Relaxed structures from a DFT study of Ta at the coincidence interface of Rh(111) with O-terminated α-quartz SiO2(0001)

They can include metastable forms and reference structures, such as a clean host or a free molecule. Learned potentials proposed many of the starting structures, and made any amorphous part.

A periodic cell (O48Rh91Si20Ta), relaxed in r2SCAN with the first 25 atoms held:
160
Lattice="9.4058 2.3273 0 -6.7184 6.982 0 1.2485 0.1723 25.9086" pbc="T T T"
Si 6.759 2.801 22.11
Si -1.368 5.138 22.058
Si 3.538 5.823 22.062
Si 2.086 1.313 22.208
O 3.373 4.377 22.746
O -1.417 3.805 22.944
O 6.399 4.162 22.872
O -1.533 6.417 23.088
O -4.511 6.906 23.083
O 6.554 1.607 23.213
O 1.36 2.375 23.244
O 3.611 6.901 23.314
Rh -2.983 6.443 24.559
Rh 3.714 4.147 24.734
Rh -0.254 1.803 24.829
Rh 5.121 1.808 24.815
Rh 1.062 4.144 24.845
Rh 6.403 4.155 24.824
Rh -0.327 6.392 24.82
Rh 5.032 6.444 24.834
Rh 1.053 8.769 24.837
Rh 3.719 8.832 24.817
Rh 2.431 1.874 24.937
Rh -1.655 4.065 24.865
Rh 2.333 6.461 24.858
Rh 2.512 0.875 1.045
Rh 3.828 3.208 1.038
Rh 6.523 3.216 1.038
Rh -0.213 5.522 1.03
Rh 5.146 5.532 1.045
Rh 1.157 7.87 1.045
Rh -0.189 0.858 1.105
Rh -1.558 3.206 1.105
Rh 1.162 3.212 1.108
Rh -2.918 5.529 1.051
Rh 2.483 5.525 1.115
Rh -1.542 7.842 1.117
Rh 3.848 7.862 1.06
Rh 7.867 2.409 3.241
Rh -4.231 4.753 3.235
Rh -0.192 2.417 3.264
Rh 2.496 2.414 3.252
Rh 5.187 2.409 3.274
Rh -1.551 4.735 3.273
Rh 3.836 4.738 3.261
Rh 6.527 4.735 3.262
Rh 1.145 4.751 3.27
Rh -5.567 7.068 3.257
Rh -2.873 7.067 3.285
Rh -0.198 7.061 3.253
Rh 2.491 7.064 3.29
Rh -2.887 3.97 5.448
Rh 1.157 1.645 5.457
Rh 3.84 1.645 5.467
Rh 6.525 1.647 5.455
Rh -0.195 3.976 5.451
Rh 2.496 3.97 5.459
Rh 5.183 3.97 5.454
Rh 7.874 3.969 5.46
Rh -4.224 6.3 5.464
Rh -1.534 6.296 5.461
Rh 1.162 6.306 5.466
Rh 3.841 6.298 5.465
Rh 2.501 8.629 5.463
Rh 1.165 3.218 7.633
Rh -0.177 5.528 7.64
Rh 5.179 5.545 7.615
Rh 1.163 7.847 7.634
Rh -0.186 0.882 7.654
Rh 2.489 0.876 7.662
Rh -1.519 3.195 7.652
Rh 3.84 3.207 7.67
Rh 6.54 3.2 7.653
Rh -2.871 5.519 7.659
Rh 2.499 5.532 7.699
Rh -1.526 7.851 7.667
Rh 3.833 7.867 7.682
Rh 5.206 2.445 9.799
Rh 6.527 4.731 9.83
Rh -2.88 7.065 9.814
Rh -0.17 7.073 9.815
Rh 5.179 7.077 9.814
Rh -0.203 2.402 9.858
Rh 2.51 2.429 9.852
Rh 7.877 2.42 9.885
Rh -1.511 4.7 9.851
Rh 1.19 4.755 9.892
Rh 3.818 4.758 9.86
Rh -5.563 7.068 9.89
Rh 2.505 7.076 9.94
Rh 3.873 1.629 11.916
Rh -1.558 6.25 11.898
Rh 1.182 1.637 11.963
Rh 6.502 1.718 11.99
Rh -2.822 3.968 11.951
Rh -0.171 3.991 12.028
Rh 5.186 3.98 11.968
Rh 3.901 6.345 12.027
Rh -4.209 6.366 12.103
Rh 1.111 6.427 12.073
Rh 2.524 8.672 12.065
Rh 2.452 4.041 12.183
Ta 7.846 4.009 12.197
O 5.435 6.046 13.633
O 5.1 1.416 13.717
O 3.953 3.704 13.738
O 1.123 4.073 13.789
O 2.739 8.713 14.044
O 8.025 3.985 14.065
O 0.396 6.603 14.138
O -3.702 6.269 14.291
Rh -1.648 6.53 14.34
Si 4.463 2.565 14.754
Si -3.637 4.726 14.842
Si 1.155 5.34 14.832
Si 8.991 2.978 14.936
O -2.02 4.705 15.327
O 2.617 5.838 15.294
O 0.81 1.572 15.454
O 3.393 1.806 15.695
O 5.652 3.132 15.678
O 4.986 6.538 16.141
O 8.152 2.464 16.215
O 0.405 4.87 16.198
Si 2.022 1.497 16.507
Si 3.506 6.079 16.617
Si -1.092 4.615 16.713
Si 6.66 2.539 16.796
O -0.555 8.04 17.19
O -1.284 3.148 17.312
O -4.764 7.038 17.252
O 3.517 4.707 17.46
O 3.012 7.276 17.581
O 1.895 2.619 17.656
O -1.505 5.739 17.802
O 6.619 3.483 18.098
Si 3.765 8.507 18.325
Si 2.613 3.811 18.463
Si -0.981 7.138 18.461
Si 7.305 4.858 18.575
O 9.301 2.371 19.026
O 6.169 5.9 18.986
O 1.435 4.659 19.151
O -2.173 7.845 19.287
O 0.291 6.947 19.437
O 4.755 8.001 19.488
O 3.591 3.272 19.613
O -1.09 2.3 19.813
Si 5.685 6.882 20.166
Si 9.109 3.309 20.327
Si 1.058 5.777 20.25
Si 4.37 2.081 20.355
O 5.818 2.589 20.817
O 1.177 1.303 20.877
O -2.476 5.272 20.891
O 2.367 6.295 21.03
O 4.903 5.988 21.235
O 0.078 5.176 21.36
O 8.278 2.657 21.544
O 3.573 1.623 21.678

A periodic cell (O48Rh91Si20Ta), relaxed in r2SCAN with the first 25 atoms held:
160
Lattice="9.4058 2.3273 0 -6.7184 6.982 0 1.2485 0.1723 25.9086" pbc="T T T"
Si 6.759 2.801 22.11
Si -1.368 5.138 22.058
Si 3.538 5.823 22.062
Si 2.086 1.313 22.208
O 3.373 4.377 22.746
O -1.417 3.805 22.944
O 6.399 4.162 22.872
O -1.533 6.417 23.088
O -4.511 6.906 23.083
O 6.554 1.607 23.213
O 1.36 2.375 23.244
O 3.611 6.901 23.314
Rh -2.983 6.443 24.559
Rh 3.714 4.147 24.734
Rh -0.254 1.803 24.829
Rh 5.121 1.808 24.815
Rh 1.062 4.144 24.845
Rh 6.403 4.155 24.824
Rh -0.327 6.392 24.82
Rh 5.032 6.444 24.834
Rh 1.053 8.769 24.837
Rh 3.719 8.832 24.817
Rh 2.431 1.874 24.937
Rh -1.655 4.065 24.865
Rh 2.333 6.461 24.858
Rh 2.507 0.871 1.047
Rh 3.825 3.201 1.034
Rh 6.519 3.212 1.039
Rh -0.218 5.519 1.029
Rh 5.142 5.526 1.05
Rh 1.154 7.864 1.046
Rh -0.192 0.853 1.106
Rh -1.56 3.2 1.101
Rh 1.157 3.207 1.111
Rh -2.922 5.523 1.054
Rh 2.479 5.519 1.114
Rh -1.546 7.838 1.117
Rh 3.844 7.858 1.058
Rh 7.858 2.398 3.24
Rh -4.236 4.742 3.242
Rh -0.204 2.405 3.267
Rh 2.487 2.405 3.256
Rh 5.178 2.401 3.273
Rh -1.558 4.723 3.273
Rh 1.133 4.74 3.268
Rh 3.826 4.731 3.26
Rh 6.518 4.723 3.267
Rh -5.575 7.057 3.26
Rh -2.881 7.056 3.286
Rh -0.207 7.051 3.252
Rh 2.481 7.055 3.287
Rh 1.142 1.631 5.468
Rh 3.826 1.626 5.466
Rh 6.514 1.63 5.457
Rh -2.901 3.953 5.454
Rh -0.203 3.959 5.455
Rh 2.479 3.952 5.455
Rh 5.166 3.952 5.454
Rh 7.862 3.951 5.46
Rh -4.238 6.288 5.464
Rh -1.545 6.279 5.464
Rh 1.147 6.288 5.465
Rh 3.822 6.282 5.463
Rh 2.485 8.615 5.464
Rh -1.555 3.191 7.629
Rh 3.831 3.199 7.634
Rh -0.19 5.513 7.644
Rh 5.17 5.517 7.637
Rh -0.198 0.858 7.668
Rh 2.467 0.858 7.668
Rh 1.125 3.188 7.673
Rh 6.53 3.183 7.662
Rh -2.892 5.505 7.661
Rh 2.473 5.503 7.701
Rh -1.547 7.837 7.662
Rh 1.154 7.843 7.653
Rh 3.819 7.816 7.651
Rh 5.161 2.419 9.796
Rh -1.525 4.68 9.848
Rh 3.797 4.739 9.846
Rh 6.494 4.707 9.836
Rh -2.906 7.059 9.802
Rh -0.197 7.056 9.814
Rh 5.168 7.062 9.816
Rh -0.186 2.382 9.896
Rh 2.485 2.4 9.871
Rh 7.846 2.399 9.879
Rh 1.169 4.726 9.907
Rh -5.57 7.081 9.903
Rh 2.487 7.059 9.955
Rh 3.799 1.569 11.944
Rh -2.849 3.936 11.938
Rh 5.122 3.949 11.945
Rh -1.575 6.261 11.89
Rh 6.503 1.671 11.991
Rh -0.172 3.967 12.032
Rh 7.802 4.001 12.031
Rh 3.875 6.34 12.037
Rh 2.479 8.615 12.015
Ta 1.135 1.551 12.136
Rh -4.201 6.276 12.057
Rh 1.072 6.353 12.072
Rh 2.464 3.928 12.262
O 5.425 6.007 13.627
O 0.483 0.472 13.734
O 5.009 1.417 13.727
O 3.926 3.748 13.754
O 1.102 4.027 13.856
O 7.845 4.371 14.033
O 0.377 6.582 14.117
O -3.718 6.216 14.278
Rh -1.681 6.523 14.338
Si 4.357 2.557 14.757
Si -3.62 4.678 14.836
Si 1.144 5.342 14.842
Si 8.881 3.481 14.863
O -2.011 4.713 15.344
O 2.613 5.872 15.266
O 3.18 1.857 15.612
O 5.52 3.083 15.726
O 0.552 1.927 15.788
O 8.09 2.438 15.831
O 4.991 6.512 16.14
O 0.411 4.946 16.237
Si 1.906 1.589 16.586
Si 3.501 6.073 16.601
Si 6.704 2.512 16.666
Si -1.091 4.684 16.738
O -4.872 7.06 17.171
O -0.417 8.012 17.154
O -1.263 3.236 17.366
O 3.496 4.697 17.436
O 2.993 7.264 17.561
O 1.991 2.572 17.848
O -1.537 5.815 17.805
O 6.778 3.457 17.967
Si 3.757 8.494 18.292
Si -0.966 7.207 18.447
Si 2.639 3.867 18.53
Si 7.336 4.841 18.563
O 9.303 2.326 19.043
O 6.145 5.805 19.009
O 1.433 4.732 19.142
O -2.17 7.991 19.191
O 4.814 7.986 19.396
O 0.242 6.989 19.495
O 3.625 3.423 19.715
O -1.078 2.268 19.811
Si 5.699 6.865 20.14
Si 9.113 3.28 20.334
Si 1.044 5.816 20.271
Si 4.37 2.146 20.35
O 5.835 2.6 20.808
O 1.179 1.282 20.878
O -2.454 5.256 20.86
O 2.363 6.318 21.043
O 4.897 6.027 21.237
O 0.089 5.175 21.38
O 3.569 1.618 21.647
O 8.282 2.643 21.557

A slab (O48Rh91Si20Ta), relaxed in r2SCAN with the first 25 atoms held:
160
Lattice="9.4058 2.3273 0 -6.7184 6.982 0 0 0 39.36" pbc="T T F"
Si 6.759 2.801 15.211
Si -1.368 5.138 15.159
Si 3.538 5.823 15.162
Si 2.086 1.313 15.308
O 3.373 4.377 15.846
O -1.417 3.805 16.044
O 6.399 4.162 15.973
O -1.533 6.417 16.189
O -4.511 6.906 16.183
O 1.36 2.375 16.344
O -0.164 8.589 16.314
O 3.611 6.901 16.414
Rh -2.983 6.443 17.659
Rh 3.714 4.147 17.835
Rh -0.254 1.803 17.93
Rh 5.121 1.808 17.916
Rh 1.062 4.144 17.946
Rh 6.403 4.155 17.924
Rh -0.327 6.392 17.92
Rh 5.032 6.444 17.935
Rh -5.687 6.505 17.917
Rh 1.053 8.769 17.938
Rh 2.431 1.874 18.037
Rh -1.655 4.065 17.965
Rh 2.333 6.461 17.959
O -1.008 1.522 6.525
O 3.759 2.568 6.522
O -4.147 4.893 6.54
O 0.38 6.107 6.5
O 3.198 3.739 7.47
O -4.701 6.042 7.518
O -0.065 7.269 7.523
O -1.518 2.645 7.56
Si 0.859 6.035 8.043
Si -0.591 1.414 8.086
Si 4.125 2.56 8.099
Si -3.801 4.827 8.12
O 2.369 6.276 8.491
O 0.896 1.686 8.586
O 5.584 2.907 8.636
O -2.351 5.136 8.696
O 3.456 1.509 9.122
O 8.156 2.642 9.066
O 0.23 5.002 9.106
O 4.898 6.103 9.117
Si 1.97 1.363 9.742
Si 6.691 2.545 9.748
Si 3.395 5.959 9.691
Si -1.219 4.814 9.791
O 3.217 4.477 10.315
O -4.935 6.85 10.319
O -0.269 8.047 10.334
O -1.295 3.297 10.352
O 3.126 7.009 10.893
O 1.786 2.4 10.975
O 6.607 3.579 10.986
O -1.406 5.822 11.043
Si -5.677 6.042 11.511
Si -2.098 2.58 11.568
Si 2.478 3.736 11.56
Si -0.883 7.244 11.599
O -3.243 3.576 12.083
O 1.358 4.684 12.22
O 2.532 9.227 12.166
O -2.122 8.008 12.301
O 3.555 3.381 12.708
O -4.617 5.713 12.672
O 0.302 7.034 12.678
O -1.087 2.245 12.791
Si -3.703 4.544 13.283
Si -0.312 0.957 13.398
Si 4.353 2.175 13.425
Si 1.047 5.782 13.368
O 5.796 2.666 13.923
O 1.147 1.295 13.987
O -2.453 5.268 13.986
O 2.384 6.27 14.118
O 4.922 5.985 14.36
O 0.096 5.159 14.495
O 8.267 2.674 14.642
O 3.553 1.639 14.726
Rh 5.075 3.372 20.045
Rh 7.771 3.383 20.047
Rh 1.03 5.689 20.043
Rh 1.055 1.027 20.12
Rh 3.757 1.039 20.055
Rh -3.013 3.373 20.058
Rh -0.312 3.373 20.12
Rh 2.404 3.377 20.12
Rh -4.313 5.7 20.07
Rh -1.672 5.695 20.059
Rh 3.727 5.689 20.122
Rh -0.295 8.008 20.128
Rh 2.404 8.038 20.059
Rh -1.639 2.572 22.281
Rh 1.047 2.573 22.293
Rh 3.738 2.569 22.26
Rh 6.425 2.573 22.284
Rh 9.105 2.568 22.258
Rh -2.986 4.915 22.25
Rh -0.304 4.897 22.293
Rh 2.39 4.906 22.28
Rh 5.078 4.898 22.266
Rh -4.325 7.225 22.268
Rh -1.628 7.229 22.294
Rh 1.043 7.222 22.274
Rh 3.733 7.225 22.295
Rh -0.295 1.792 24.471
Rh 2.4 1.791 24.478
Rh 5.077 1.793 24.487
Rh -1.649 4.125 24.47
Rh 1.045 4.127 24.475
Rh 3.738 4.118 24.464
Rh 6.417 4.123 24.466
Rh -5.668 6.448 24.472
Rh 5.079 6.45 24.472
Rh -2.984 6.45 24.472
Rh -0.296 6.452 24.485
Rh 2.394 6.455 24.473
Rh 1.045 8.777 24.475
Rh 2.373 3.365 26.646
Rh 7.78 3.359 26.648
Rh 1.052 1.027 26.675
Rh 3.74 1.018 26.688
Rh -2.986 3.341 26.669
Rh -0.293 3.346 26.682
Rh 5.074 3.347 26.677
Rh -4.323 5.675 26.682
Rh -1.636 5.658 26.664
Rh 1.044 5.689 26.676
Rh 3.737 5.675 26.688
Rh -0.297 8.009 26.705
Rh 2.396 8.013 26.674
Rh -1.638 2.584 28.848
Rh 2.388 4.902 28.843
Rh 1.055 2.572 28.86
Rh 3.738 2.567 28.875
Rh 6.415 2.571 28.881
Rh 9.101 2.582 28.852
Rh -2.975 4.903 28.858
Rh -0.291 4.908 28.862
Rh 5.081 4.89 28.865
Rh -4.317 7.235 28.862
Rh -1.639 7.24 28.925
Rh 1.044 7.237 28.862
Rh 3.737 7.231 28.859
Rh -0.329 1.796 31.009
Rh 2.38 1.784 31.032
Rh 1.071 4.095 31.01
Rh 3.743 4.15 31.029
Rh 6.431 4.147 31.029
Rh -1.614 4.153 31.025
Rh -3.078 6.392 31.045
Rh -0.21 6.397 31.048
Rh 5.059 6.427 31.018
Rh -5.662 6.453 31.018
Rh 2.383 6.482 31.02
Rh 1.055 8.764 31.034
Ta 5.072 1.887 31.102
Rh -1.653 7.317 32.894

A slab (O48Rh91Si20Ta, net moment 4.1 μB), relaxed in r2SCAN with the first 25 atoms held:
160
Lattice="9.4058 2.3273 0 -6.7184 6.982 0 0 0 39.36" pbc="T T F"
Si 6.759 2.801 15.211
Si -1.368 5.138 15.159
Si 3.538 5.823 15.162
Si 2.086 1.313 15.308
O 3.373 4.377 15.846
O -1.417 3.805 16.044
O 6.399 4.162 15.973
O -1.533 6.417 16.189
O -4.511 6.906 16.183
O 1.36 2.375 16.344
O -0.164 8.589 16.314
O 3.611 6.901 16.414
Rh -2.983 6.443 17.659
Rh 3.714 4.147 17.835
Rh -0.254 1.803 17.93
Rh 5.121 1.808 17.916
Rh 1.062 4.144 17.946
Rh 6.403 4.155 17.924
Rh -0.327 6.392 17.92
Rh 5.032 6.444 17.935
Rh -5.687 6.505 17.917
Rh 1.053 8.769 17.938
Rh 2.431 1.874 18.037
Rh -1.655 4.065 17.965
Rh 2.333 6.461 17.959
O -1.008 1.523 6.526
O 3.761 2.565 6.521
O -4.146 4.894 6.54
O 0.38 6.111 6.5
O 3.198 3.738 7.467
O -4.7 6.044 7.518
O -0.064 7.271 7.525
O -1.517 2.645 7.562
Si 0.859 6.036 8.043
Si -0.591 1.414 8.087
Si 4.126 2.56 8.098
Si -3.8 4.829 8.12
O 2.37 6.276 8.49
O 0.897 1.685 8.586
O 5.584 2.909 8.636
O -2.351 5.138 8.697
O 3.456 1.51 9.123
O 8.156 2.642 9.066
O 0.23 5.003 9.106
O 4.899 6.104 9.117
Si 1.97 1.363 9.743
Si 6.691 2.546 9.748
Si 3.395 5.96 9.691
Si -1.219 4.814 9.792
O 3.218 4.478 10.316
O -4.934 6.851 10.319
O -0.269 8.048 10.335
O -1.294 3.298 10.352
O 3.126 7.01 10.892
O 1.786 2.401 10.975
O 6.607 3.58 10.986
O -1.405 5.822 11.043
Si -5.677 6.042 11.511
Si -2.097 2.58 11.568
Si 2.479 3.737 11.56
Si -0.883 7.244 11.599
O -3.243 3.577 12.082
O 1.358 4.684 12.22
O 2.532 9.228 12.166
O -2.122 8.008 12.302
O 3.555 3.381 12.708
O -4.618 5.713 12.672
O 0.303 7.035 12.678
O -1.087 2.246 12.791
Si -3.703 4.544 13.283
Si -0.313 0.957 13.398
Si 4.353 2.175 13.425
Si 1.047 5.783 13.367
O 5.796 2.666 13.923
O 1.147 1.296 13.987
O -2.453 5.268 13.987
O 2.384 6.27 14.119
O 4.922 5.984 14.36
O 0.096 5.159 14.495
O 8.267 2.674 14.642
O 3.553 1.639 14.727
Rh 5.075 3.372 20.046
Rh 7.77 3.383 20.046
Rh 1.03 5.691 20.043
Rh 1.056 1.027 20.118
Rh 3.757 1.04 20.054
Rh -3.014 3.374 20.057
Rh -0.314 3.374 20.118
Rh 2.403 3.378 20.123
Rh -4.313 5.701 20.071
Rh -1.671 5.695 20.064
Rh 3.727 5.69 20.124
Rh -0.296 8.008 20.129
Rh 2.403 8.038 20.058
Rh -1.639 2.571 22.275
Rh 1.048 2.576 22.289
Rh 3.738 2.574 22.261
Rh 6.426 2.577 22.285
Rh 9.105 2.571 22.256
Rh -2.989 4.917 22.257
Rh -0.308 4.897 22.294
Rh 2.388 4.909 22.284
Rh 5.078 4.901 22.267
Rh -4.327 7.229 22.267
Rh -1.626 7.232 22.297
Rh 1.044 7.224 22.273
Rh 3.73 7.227 22.296
Rh -0.296 1.799 24.472
Rh 2.396 1.799 24.478
Rh 5.078 1.802 24.482
Rh -1.647 4.127 24.468
Rh 1.047 4.128 24.477
Rh 3.736 4.122 24.474
Rh 6.418 4.127 24.468
Rh -5.671 6.454 24.472
Rh -2.986 6.452 24.468
Rh -0.299 6.457 24.481
Rh 2.394 6.458 24.477
Rh 5.074 6.453 24.476
Rh 1.046 8.786 24.475
Rh -2.966 3.36 26.638
Rh 1.031 5.697 26.648
Rh 1.045 1.031 26.673
Rh 3.731 1.007 26.652
Rh -0.285 3.35 26.685
Rh 2.387 3.359 26.677
Rh 5.075 3.356 26.682
Rh 7.766 3.36 26.679
Rh -4.336 5.671 26.684
Rh -1.635 5.678 26.679
Rh 3.733 5.678 26.693
Rh -0.298 8.022 26.701
Rh 2.395 8.012 26.675
Rh -1.641 2.595 28.857
Rh 1.057 2.577 28.872
Rh 3.736 2.583 28.891
Rh 6.417 2.583 28.882
Rh 9.104 2.577 28.867
Rh -2.981 4.913 28.852
Rh -0.301 4.912 28.86
Rh 2.399 4.902 28.883
Rh 5.072 4.9 28.889
Rh -4.315 7.229 28.855
Rh -1.639 7.23 28.861
Rh 1.039 7.232 28.857
Rh 3.735 7.23 28.872
Rh -0.272 1.804 31.023
Rh 2.359 1.814 31.036
Rh -1.673 4.127 31.024
Rh 1.058 4.119 31.04
Ta 3.73 4.128 31.006
Rh 6.441 4.124 31.036
Rh -5.682 6.436 31.026
Rh 5.077 6.449 31.039
Rh -3.033 6.451 31.039
Rh 2.415 6.473 31.038
Rh 1.044 8.806 31.036
Rh 5.073 1.887 31.067
Rh -0.197 6.393 31.051
Rh -1.592 7.199 32.893

A slab (O48Rh91Si20Ta, net moment 4 μB), relaxed in r2SCAN with the first 25 atoms held:
160
Lattice="9.4058 2.3273 0 -6.7184 6.982 0 0 0 39.36" pbc="T T F"
Si 6.759 2.801 15.211
Si -1.368 5.138 15.159
Si 3.538 5.823 15.162
Si 2.086 1.313 15.308
O 3.373 4.377 15.846
O -1.417 3.805 16.044
O 6.399 4.162 15.973
O -1.533 6.417 16.189
O -4.511 6.906 16.183
O 1.36 2.375 16.344
O -0.164 8.589 16.314
O 3.611 6.901 16.414
Rh -2.983 6.443 17.659
Rh 3.714 4.147 17.835
Rh -0.254 1.803 17.93
Rh 5.121 1.808 17.916
Rh 1.062 4.144 17.946
Rh 6.403 4.155 17.924
Rh -0.327 6.392 17.92
Rh 5.032 6.444 17.935
Rh -5.687 6.505 17.917
Rh 1.053 8.769 17.938
Rh 2.431 1.874 18.037
Rh -1.655 4.065 17.965
Rh 2.333 6.461 17.959
O -1.01 1.524 6.526
O 3.76 2.566 6.521
O -4.142 4.891 6.538
O 0.379 6.107 6.499
O 3.198 3.738 7.467
O -4.698 6.041 7.515
O -0.064 7.269 7.524
O -1.518 2.646 7.562
Si 0.86 6.034 8.042
Si -0.592 1.414 8.086
Si 4.126 2.56 8.098
Si -3.799 4.827 8.118
O 2.37 6.275 8.489
O 0.897 1.684 8.584
O 5.584 2.908 8.635
O -2.35 5.137 8.697
O 3.456 1.509 9.121
O 8.156 2.642 9.066
O 0.231 5.001 9.106
O 4.899 6.103 9.116
Si 1.97 1.363 9.741
Si 6.691 2.545 9.748
Si 3.396 5.959 9.69
Si -1.218 4.814 9.792
O 3.218 4.478 10.315
O -4.935 6.85 10.318
O -0.269 8.048 10.334
O -1.294 3.297 10.352
O 3.126 7.01 10.891
O 1.786 2.401 10.973
O 6.607 3.58 10.986
O -1.404 5.821 11.043
Si -5.677 6.041 11.51
Si -2.097 2.579 11.568
Si 2.479 3.736 11.559
Si -0.883 7.244 11.599
O -3.242 3.576 12.083
O 1.359 4.684 12.22
O 2.533 9.227 12.166
O -2.122 8.007 12.302
O 3.556 3.38 12.707
O -4.617 5.712 12.671
O 0.304 7.035 12.677
O -1.086 2.245 12.791
Si -3.703 4.544 13.283
Si -0.312 0.956 13.398
Si 4.353 2.174 13.425
Si 1.047 5.782 13.367
O 5.796 2.666 13.923
O 1.147 1.294 13.987
O -2.454 5.268 13.988
O 2.384 6.27 14.119
O 4.921 5.984 14.359
O 0.096 5.159 14.494
O 8.267 2.673 14.641
O 3.553 1.639 14.726
Rh 5.074 3.373 20.044
Rh 7.77 3.383 20.048
Rh 1.03 5.692 20.043
Rh 1.055 1.027 20.119
Rh 3.757 1.042 20.056
Rh -3.015 3.374 20.057
Rh -0.313 3.374 20.117
Rh 2.403 3.379 20.124
Rh -4.314 5.702 20.07
Rh -1.672 5.696 20.06
Rh 3.726 5.69 20.124
Rh -0.296 8.01 20.129
Rh 2.403 8.038 20.06
Rh -1.641 2.573 22.276
Rh 1.044 2.581 22.291
Rh 3.736 2.572 22.265
Rh 6.425 2.577 22.286
Rh 9.104 2.572 22.259
Rh -2.988 4.916 22.251
Rh -0.308 4.901 22.289
Rh 2.39 4.91 22.286
Rh 5.079 4.901 22.264
Rh -4.329 7.228 22.267
Rh -1.629 7.23 22.293
Rh 1.042 7.226 22.277
Rh 3.732 7.23 22.297
Rh -0.302 1.8 24.473
Rh 2.397 1.797 24.472
Rh 5.077 1.796 24.481
Rh -1.653 4.131 24.472
Rh 1.04 4.131 24.473
Rh 3.735 4.125 24.462
Rh 6.418 4.13 24.468
Rh -5.672 6.453 24.475
Rh -2.986 6.453 24.471
Rh -0.302 6.456 24.485
Rh 2.391 6.462 24.478
Rh 5.077 6.456 24.473
Rh 1.043 8.784 24.481
Rh 1.061 1.044 26.641
Rh 5.056 3.365 26.648
Rh 3.74 1.028 26.681
Rh -2.986 3.348 26.669
Rh -0.301 3.341 26.685
Rh 2.383 3.363 26.665
Rh 7.765 3.355 26.68
Rh -4.332 5.684 26.687
Rh -1.632 5.677 26.689
Rh 1.044 5.667 26.651
Rh 3.729 5.691 26.687
Rh -0.291 8.014 26.702
Rh 2.395 8.019 26.678
Rh 2.392 4.905 28.845
Rh 5.074 4.902 28.85
Rh -1.642 2.585 28.873
Rh 1.057 2.579 28.855
Rh 3.736 2.572 28.859
Rh 6.43 2.577 28.892
Rh 9.098 2.577 28.886
Rh -2.983 4.913 28.868
Rh -0.292 4.914 28.869
Rh -4.322 7.239 28.86
Rh -1.639 7.235 28.865
Rh 1.048 7.248 28.891
Rh 3.73 7.239 28.871
Rh -0.306 1.8 31.034
Rh 2.34 1.803 31.02
Rh -1.655 4.1 31.031
Rh 3.743 4.115 31.013
Rh 1.063 4.155 31.012
Rh 6.443 4.152 31.036
Rh -5.692 6.434 31.04
Rh -3.011 6.427 31.05
Rh 2.396 6.455 31.03
Rh 5.055 6.478 31.026
Ta 1.037 8.791 31.017
Rh 5.072 1.875 31.072
Rh -0.262 6.439 31.077
Rh -1.661 7.258 32.954
